Relaxed structures: BiScO3/CaSnO3 on Sr0.5Pb0.5TiO3(001)

Each layer is strained to the substrate's lattice, and an alloy is one ordered cell. In a superlattice, the layers' middles were held while the interfaces relaxed.

Bulk BiScO3, strained in its (001) plane, started from a⁻a⁻c⁺ tilts (BiScO3), relaxed in r2SCAN:
{"group": "Pnma", "cell": {"a": 5.544, "b": 8.255, "c": 5.544}, "sites": [["Bi", "4c", 0.0369, 0.75, 0.4895], ["O", "4c", 0.027, 0.25, 0.11], ["O", "8d", 0.1905, 0.0558, 0.6873], ["Sc", "4a", 0, 0, 0]]}

Bulk BiScO3, strained in its (001) plane, started from a⁻a⁻c⁻ tilts (BiScO3), relaxed in r2SCAN:
{"group": "Imma", "cell": {"a": 5.544, "b": 8.321, "c": 5.544}, "sites": [["Bi", "4e", 0, 0.25, 0.4711], ["O", "4e", 0, 0.25, 0.89], ["O", "8g", 0.25, 0.07, 0.25], ["Sc", "4a", 0, 0, 0]]}

Bulk CaSnO3, strained in its (001) plane, started from a⁻a⁻c⁻ tilts (CaSnO3), relaxed in r2SCAN:
{"group": "C2/c", "cell": {"a": 9.722, "b": 5.544, "c": 5.544, "beta": 124.23}, "sites": [["Ca", "4e", 0, 0.2552, 0.75], ["O", "4e", 0, 0.3313, 0.25], ["O", "8f", 0.2108, 0.0571, 0.1539], ["Sn", "4d", 0.25, 0.25, 0.5]]}

A superlattice of the two layers (11 Bi, 13 Ca, 72 O, 11 Sc and 13 Sn atoms), relaxed in r2SCAN:
120
Lattice="5.544 0 0 0 5.544 0 0 0 48.5466" pbc="T T T"
O 3.826 1.124 0.481
O 4.455 3.86 0.467
O 0.587 0.172 2.083
Bi 5.484 2.548 2.062
O 2.195 2.918 2.052
Bi 2.801 5.363 2.06
O 3.818 1.07 3.661
O 4.513 3.827 3.689
Sc 5.538 0.001 4.129
Sc 2.789 2.781 4.14
O 1.041 1.727 4.577
O 1.743 4.499 4.574
Bi 2.714 0.205 6.194
O 3.382 2.625 6.192
Bi 0.061 2.977 6.185
O 4.934 5.4 6.194
O 1.038 1.716 7.794
O 1.734 4.488 7.794
Sc 0 0 8.255
Sc 2.772 2.772 8.255
O 3.81 1.056 8.715
O 4.506 3.828 8.715
O 0.61 0.15 10.318
Bi 5.486 2.567 10.318
O 2.162 2.922 10.318
Bi 2.83 5.339 10.318
O 3.81 1.056 11.921
O 4.506 3.828 11.921
Sc 0 0 12.382
Sc 2.772 2.772 12.382
O 1.038 1.716 12.843
O 1.734 4.488 12.843
Bi 2.714 0.205 14.445
O 3.382 2.622 14.445
Bi 0.058 2.977 14.445
O 4.934 5.394 14.445
O 1.728 4.485 16.041
O 1.035 1.716 16.055
Sc 2.775 2.777 16.51
Sc 5.538 5.539 16.503
O 3.801 1.047 16.978
O 4.514 3.82 16.971
O 0.603 0.167 18.567
Bi 5.503 2.551 18.578
O 2.17 2.898 18.563
Bi 2.813 5.366 18.588
O 3.789 1.026 20.194
O 4.557 3.765 20.29
Sc 2.759 2.787 20.635
Sc 0.008 0.004 20.659
O 1.078 1.678 21.069
O 1.671 4.433 21.087
Bi 0.065 3.029 22.534
Ca 2.694 0.267 22.597
O 3.344 2.569 22.693
O 4.983 5.408 22.705
O 1.13 1.661 24.224
O 1.709 4.46 24.252
Sn 0.002 0 24.688
Sn 2.802 2.779 24.693
O 3.912 1.144 25.169
O 4.446 3.904 25.167
O 0.582 0.208 26.672
Ca 5.481 2.503 26.698
O 2.208 2.974 26.673
Ca 2.85 5.281 26.679
O 3.875 1.111 28.245
O 4.449 3.884 28.245
Sn 0.007 0.003 28.663
Sn 2.773 2.776 28.664
O 1.097 1.673 29.089
O 1.68 4.443 29.092
Ca 2.713 0.27 30.655
O 3.333 2.576 30.653
Ca 0.063 3.043 30.655
O 4.987 5.349 30.652
O 1.097 1.666 32.212
O 1.675 4.438 32.212
Sn 0 0 32.641
Sn 2.772 2.772 32.641
O 3.869 1.106 33.069
O 4.447 3.878 33.069
O 0.561 0.198 34.629
Ca 5.479 2.503 34.629
O 2.211 2.97 34.629
Ca 2.837 5.275 34.629
O 3.869 1.106 36.189
O 4.447 3.878 36.189
Sn 0 0 36.617
Sn 2.772 2.772 36.617
O 1.097 1.666 37.046
O 1.675 4.438 37.046
Ca 2.707 0.269 38.606
O 3.333 2.574 38.606
Ca 0.065 3.041 38.606
O 4.983 5.346 38.606
O 1.097 1.662 40.164
O 1.675 4.435 40.163
Sn 2.771 2.769 40.593
Sn 0.001 5.54 40.594
O 3.869 1.102 41.019
O 4.448 3.873 41.017
O 0.564 0.193 42.584
Ca 5.479 2.496 42.576
O 2.206 2.968 42.578
Ca 2.838 5.27 42.578
O 3.87 1.103 44.131
O 4.446 3.87 44.126
Sn 2.776 2.765 44.563
Sn 5.542 5.537 44.574
O 1.11 1.654 45.007
O 1.676 4.422 45.009
Ca 2.727 0.262 46.545
Ca 0.072 3.049 46.548
O 4.998 5.344 46.543
O 3.351 2.565 46.56
O 1.075 1.737 48.173
O 1.741 4.497 48.18
Sc 0.029 0.026 48.5
Sn 2.757 2.8 48.527
